Relaxed point defects in Al2BeSiN4 (Pmn21)

Each is one defect in a periodic cell, named by the atoms that it adds and removes. Nearby atoms may have rearranged, and its site needn't be the most stable one. Unless it was free, the lattice is the bulk crystal's, which may come from another functional.

Al in place of one Si atom (Al81Be40N160Si39, charge -1), relaxed in r2SCAN:
320
Lattice="-5.999 -10.3764 -9.6468 -5.999 10.3764 -9.6468 5.999 0 -14.4702" pbc="T T T"
Al -5.999 0.838 -31.352
N -4.448 -1.683 -29.47
N -5.999 0.805 -29.495
Al -4.496 -3.487 -28.956
Be -5.999 -0.798 -28.91
Si -3.001 -0.845 -28.937
Al -4.505 1.693 -28.947
Si -3.003 4.338 -28.937
N -2.999 -0.817 -27.184
N -2.998 4.371 -27.185
N -4.54 -3.515 -27.059
N -6 -0.783 -27.122
N -4.532 1.677 -27.038
Be -3 -4.362 -26.514
Al -4.5 -1.702 -26.538
Si -6 0.847 -26.525
Be -3.003 0.826 -26.509
Al -4.503 3.487 -26.539
Be -3 6.009 -26.513
N -5.999 0.815 -24.769
N -1.543 -6.855 -24.655
N -3.001 -4.412 -24.74
N -9 0.77 -24.731
N -2.998 0.771 -24.73
N -3.004 5.955 -24.737
N -7.542 -1.68 -24.643
N -4.455 -1.676 -24.642
N -1.539 -1.674 -24.646
N -4.46 3.511 -24.643
N -1.544 3.509 -24.647
Al -1.517 -8.673 -24.108
Si -2.999 -6.033 -24.111
Be 0 -6.014 -24.101
Al -4.496 -3.487 -24.128
Al -1.504 -3.488 -24.128
Si -8.998 -0.85 -24.11
Be -5.999 -0.824 -24.099
Si -2.998 -0.849 -24.11
Be -0.001 -0.824 -24.101
Al -7.501 1.699 -24.13
Al -4.497 1.698 -24.13
Al -1.503 1.698 -24.127
Si -3.003 4.337 -24.111
Be -0.001 4.36 -24.1
Al -1.506 6.883 -24.126
Be 0 9.528 -24.076
N -3.01 -5.983 -22.364
N -8.997 -0.821 -22.364
N -2.998 -0.818 -22.361
N -3.001 4.364 -22.363
N 0 9.499 -22.371
N -1.566 -8.661 -22.252
N 0 -5.962 -22.325
N -5.997 -0.773 -22.322
N 0 -0.773 -22.325
N -5.999 4.415 -22.324
N 0 4.407 -22.326
N -4.544 -3.509 -22.235
N -1.457 -3.509 -22.236
N -7.453 1.677 -22.235
N -4.539 1.674 -22.234
N -1.457 1.672 -22.235
N -1.47 6.84 -22.235
Al -1.511 -6.894 -21.722
Be -3.001 -4.361 -21.69
Si -6 -4.341 -21.702
Si 0 -4.346 -21.702
Al -7.494 -1.701 -21.715
Al -4.502 -1.7 -21.716
Al -1.496 -1.701 -21.716
Be -8.997 0.822 -21.687
Si -5.998 0.847 -21.701
Be -2.999 0.823 -21.689
Si 0 0.846 -21.7
Al -7.496 3.488 -21.716
Al -4.503 3.486 -21.717
Al -1.497 3.484 -21.717
Be -2.997 6.007 -21.691
Si 0 6.031 -21.704
Al -1.488 8.667 -21.724
N -5.997 -4.373 -19.953
N 0 -4.369 -19.953
N -5.996 0.817 -19.952
N 0 0.817 -19.952
N 0 6 -19.953
N -3 -4.414 -19.913
N -8.991 0.764 -19.924
N -2.998 0.771 -19.913
N -3.002 5.957 -19.914
N -4.459 -6.862 -19.825
N -1.541 -6.859 -19.818
N 1.541 -6.859 -19.818
N -7.532 -1.68 -19.824
N -4.455 -1.677 -19.824
N -1.54 -1.676 -19.823
N 1.539 -1.677 -19.825
N -7.539 3.514 -19.824
N -4.457 3.509 -19.824
N -1.542 3.511 -19.824
N 1.542 3.511 -19.826
N -1.551 8.693 -19.822
Al -1.495 -8.683 -19.3
Be -5.997 -6.015 -19.28
Si -2.997 -6.038 -19.29
Be 0 -6.018 -19.28
Al -7.501 -3.491 -19.305
Al -4.495 -3.489 -19.306
Al -1.503 -3.49 -19.306
Al 1.502 -3.491 -19.306
Si -8.997 -0.853 -19.289
Be -5.998 -0.826 -19.279
Si -2.998 -0.849 -19.289
Be 0 -0.826 -19.278
Si 2.998 -0.849 -19.29
Al -7.503 1.698 -19.303
Al -4.494 1.698 -19.304
Al -1.503 1.699 -19.305
Al 1.503 1.699 -19.305
Si -3.001 4.339 -19.289
Si 3 4.34 -19.29
Be -5.999 4.364 -19.279
Be 0 4.364 -19.277
Al -4.495 6.889 -19.307
Al -1.503 6.889 -19.308
N -5.999 -5.962 -17.503
N -3.002 -6.003 -17.539
N -0.001 -5.962 -17.497
N -8.993 -0.825 -17.543
N -5.995 -0.773 -17.502
N -2.998 -0.819 -17.541
N -0.002 -0.774 -17.503
N 2.996 -0.821 -17.544
N -5.994 4.419 -17.504
N -2.998 4.37 -17.541
N -0.001 4.415 -17.5
N 2.998 4.371 -17.542
N -3 9.56 -17.537
N -1.468 -8.698 -17.391
N -7.456 -3.515 -17.412
N -4.542 -3.513 -17.413
N -1.459 -3.514 -17.412
N 1.456 -3.515 -17.412
N -10.432 1.716 -17.429
N -7.434 1.682 -17.415
N -4.531 1.674 -17.411
N -1.459 1.673 -17.413
N 1.455 1.675 -17.414
N -4.538 6.866 -17.412
N -1.459 6.859 -17.412
Be -2.998 -9.551 -16.861
Al -4.503 -6.888 -16.892
Al -1.499 -6.888 -16.892
Be -3.002 -4.365 -16.865
Si -6 -4.343 -16.878
Si -0.002 -4.343 -16.877
Al -10.51 -1.709 -16.901
Al -7.496 -1.698 -16.893
Al -4.502 -1.701 -16.894
Al -1.497 -1.702 -16.893
Al 1.494 -1.702 -16.892
Be -9.01 0.849 -16.88
Si -5.993 0.848 -16.877
Be -2.999 0.823 -16.867
Si -0.001 0.846 -16.878
Be 2.999 0.82 -16.864
Al -7.495 3.491 -16.898
Al -4.501 3.487 -16.895
Al -1.496 3.486 -16.895
Al 1.497 3.487 -16.892
Si -5.997 6.038 -16.88
Be -2.998 6.012 -16.867
Si 0.001 6.037 -16.878
Al -4.501 8.679 -16.892
Al -1.499 8.673 -16.891
N -8.997 -4.419 -15.091
N -5.998 -4.371 -15.129
N -3 -4.416 -15.09
N -0.002 -4.373 -15.128
N -8.992 0.774 -15.082
N -5.995 0.816 -15.128
N -3 0.77 -15.091
N -0.003 0.816 -15.13
N 2.992 0.764 -15.101
N -5.999 6.004 -15.131
N -3 5.957 -15.091
N 0 6.005 -15.128
N -4.456 -6.865 -14.998
N -1.541 -6.863 -14.996
N -7.536 -1.675 -14.998
N -4.457 -1.677 -15.001
N -1.544 -1.678 -15.001
N 1.533 -1.679 -15.001
N 4.441 -1.691 -15.016
N -7.539 3.514 -15.001
N -4.457 3.509 -15.001
N -1.543 3.509 -15.002
N 1.54 3.513 -15
N -4.459 8.698 -14.998
Al -4.496 -8.678 -14.476
Be -5.998 -6.013 -14.454
Si -2.998 -6.036 -14.465
Be -0.001 -6.014 -14.453
Al -7.503 -3.487 -14.484
Al -4.496 -3.488 -14.482
Al -1.504 -3.49 -14.482
Al 1.502 -3.49 -14.481
Si 2.998 -0.853 -14.465
Be -6.001 -0.825 -14.455
Si -3 -0.849 -14.467
Be 0 -0.827 -14.455
Al -7.502 1.699 -14.484
Al -4.496 1.698 -14.48
Al -1.504 1.697 -14.481
Al 1.504 1.697 -14.48
Si -3 4.338 -14.466
Be -6.001 4.361 -14.456
Be 0 4.363 -14.455
Al -4.497 6.885 -14.483
Al -1.504 6.885 -14.481
N -5.999 -5.956 -12.682
N -2.999 -6.002 -12.717
N -5.999 -0.771 -12.677
N -3.001 -0.817 -12.718
N -0.005 -0.773 -12.68
N 2.994 -0.826 -12.72
N -5.999 4.411 -12.679
N -3.001 4.367 -12.718
N -0.004 4.417 -12.68
N -4.541 -8.701 -12.585
N -7.457 -3.51 -12.591
N -4.541 -3.51 -12.59
N -1.457 -3.511 -12.59
N 1.457 -3.515 -12.588
N -7.455 1.676 -12.587
N -4.541 1.673 -12.588
N -1.468 1.673 -12.589
N 1.435 1.681 -12.592
N -7.457 6.858 -12.592
N -4.541 6.858 -12.592
N -1.459 6.862 -12.589
Al -7.495 -6.888 -12.069
Al -4.504 -6.886 -12.068
Si -6 -4.338 -12.054
Si 0 -4.341 -12.054
Al -7.497 -1.698 -12.07
Al -4.504 -1.699 -12.069
Al -1.498 -1.699 -12.07
Al 1.496 -1.697 -12.069
Si -6.001 0.848 -12.053
Si -0.007 0.848 -12.054
Be 3.011 0.85 -12.055
Al -7.497 3.487 -12.07
Al -4.503 3.486 -12.071
Al -1.497 3.486 -12.072
Al 1.497 3.49 -12.074
Si -5.999 6.032 -12.055
Al -4.502 8.673 -12.072
Be -3 -4.361 -12.043
Be -3.002 0.825 -12.043
Be -3 6.01 -12.044
N -5.999 -9.554 -10.291
N -5.999 -4.365 -10.306
N -2.998 -4.411 -10.271
N -0.001 -4.37 -10.305
N -5.999 0.817 -10.303
N -3.001 0.772 -10.267
N -0.004 0.816 -10.305
N 2.992 0.773 -10.259
N -5.999 6 -10.306
N -2.996 5.954 -10.27
N -4.456 -6.854 -10.185
N -4.458 -1.673 -10.177
N -1.543 -1.674 -10.178
N 1.536 -1.675 -10.174
N -4.456 3.509 -10.178
N -1.54 3.508 -10.179
N -4.441 8.685 -10.191
Al -4.495 -3.487 -9.658
Al -1.503 -3.486 -9.658
Al -4.496 1.698 -9.658
Al -1.503 1.697 -9.657
Al 1.503 1.699 -9.66
Al -4.494 6.882 -9.656
Al -4.482 -8.672 -9.638
Si -3 -6.033 -9.641
Si -3 -0.848 -9.643
Be 0.001 -0.824 -9.63
Si 3.001 -0.845 -9.643
Si -2.997 4.336 -9.643
N -2.989 -5.982 -7.894
N -2.999 -0.817 -7.894
N 0.001 -0.77 -7.854
N -2.997 4.363 -7.895
N -4.542 -3.509 -7.766
N -1.454 -3.507 -7.766
N -4.54 1.671 -7.765
N -1.459 1.673 -7.764
N 1.456 1.678 -7.764
N -4.529 6.84 -7.765
Al -4.488 -6.894 -7.252
Be -2.997 -4.36 -7.22
Al -4.502 -1.7 -7.247
Al -1.495 -1.698 -7.246
Be -2.998 0.823 -7.218
Si 0.002 0.849 -7.228
Al -4.501 3.485 -7.248
Al -1.495 3.486 -7.245
Be -3.002 6.007 -7.221
N 0 0.816 -5.478
N -2.999 -4.415 -5.444
N -1.542 -1.676 -5.354
N -3 0.772 -5.444
N -1.541 3.511 -5.353
Al -1.503 -3.49 -4.837
Be 0 -0.824 -4.803
Al -1.503 1.698 -4.83
N 0 -0.771 -3.029
N -1.459 1.674 -2.939
Al -1.498 -1.704 -2.426
Si 0 0.848 -2.389
